Relaxed point defects in Pt11Ge6 (C222)

Each is one defect in a periodic cell, named by the atoms that it adds and removes. Nearby atoms may have rearranged, and its site needn't be the most stable one. Unless it was free, the lattice is the bulk crystal's, which may come from another functional.

One Pt vacancy (Ge24Pt43), relaxed in r2SCAN:
67
Lattice="2.8006 8.4268 6.2204 0 -16.8535 0 16.8039 16.8535 12.4408" pbc="T T T"
Ge 1.373 -9.825 1.549
Ge 1.391 -4.227 1.53
Ge 1.352 1.351 1.528
Pt 2.784 -11.245 3.129
Pt 2.784 -8.438 3.09
Pt 2.799 -5.625 3.114
Pt 2.805 -2.817 3.081
Pt 2.792 -0.01 3.149
Pt 2.773 2.802 3.098
Ge 4.169 -9.782 4.676
Ge 4.19 -4.206 4.683
Ge 4.171 1.384 4.685
Pt 5.59 -5.663 6.211
Pt 8.393 -5.661 6.221
Pt 5.576 -2.774 6.247
Pt 8.393 -2.791 6.223
Pt 8.392 -0.002 6.222
Pt 5.58 2.77 6.202
Pt 8.393 2.775 6.221
Pt 8.393 5.646 6.223
Pt 5.591 5.657 6.211
Pt 5.597 8.426 6.227
Ge 9.845 -1.369 7.724
Ge 6.944 1.369 7.732
Ge 7.042 7.066 7.745
Ge 6.981 -4.224 7.77
Ge 9.796 4.217 7.777
Ge 9.754 9.787 7.765
Pt 8.391 -2.796 9.313
Pt 11.188 -2.806 9.321
Pt 8.396 0.003 9.301
Pt 11.203 0.008 9.306
Pt 8.393 2.803 9.326
Pt 11.202 2.81 9.334
Pt 8.398 5.621 9.342
Pt 8.384 11.237 9.332
Pt 11.193 11.229 9.339
Pt 11.195 5.63 9.352
Pt 8.383 8.435 9.361
Pt 11.189 8.43 9.363
Ge 12.544 -1.362 10.921
Ge 9.83 1.359 10.9
Ge 12.606 4.205 10.896
Ge 9.742 7.055 10.94
Ge 12.643 9.794 10.932
Ge 9.79 12.646 10.887
Pt 13.988 -0.001 12.438
Pt 16.795 2.755 12.441
Pt 14.01 5.652 12.42
Pt 16.795 5.696 12.443
Pt 16.795 11.156 12.442
Pt 16.795 14.114 12.442
Pt 13.996 2.764 12.454
Pt 14.006 11.196 12.461
Pt 13.995 14.084 12.454
Ge 15.398 4.219 13.982
Ge 15.414 9.813 13.979
Ge 15.416 15.498 13.989
Pt 16.793 8.417 15.517
Pt 16.8 14.034 15.533
Pt 16.781 5.61 15.582
Pt 16.813 11.228 15.567
Pt 16.801 16.842 15.573
Pt 16.787 19.655 15.551
Ge 18.232 9.778 17.136
Ge 18.21 15.45 17.113
Ge 18.195 21.055 17.134
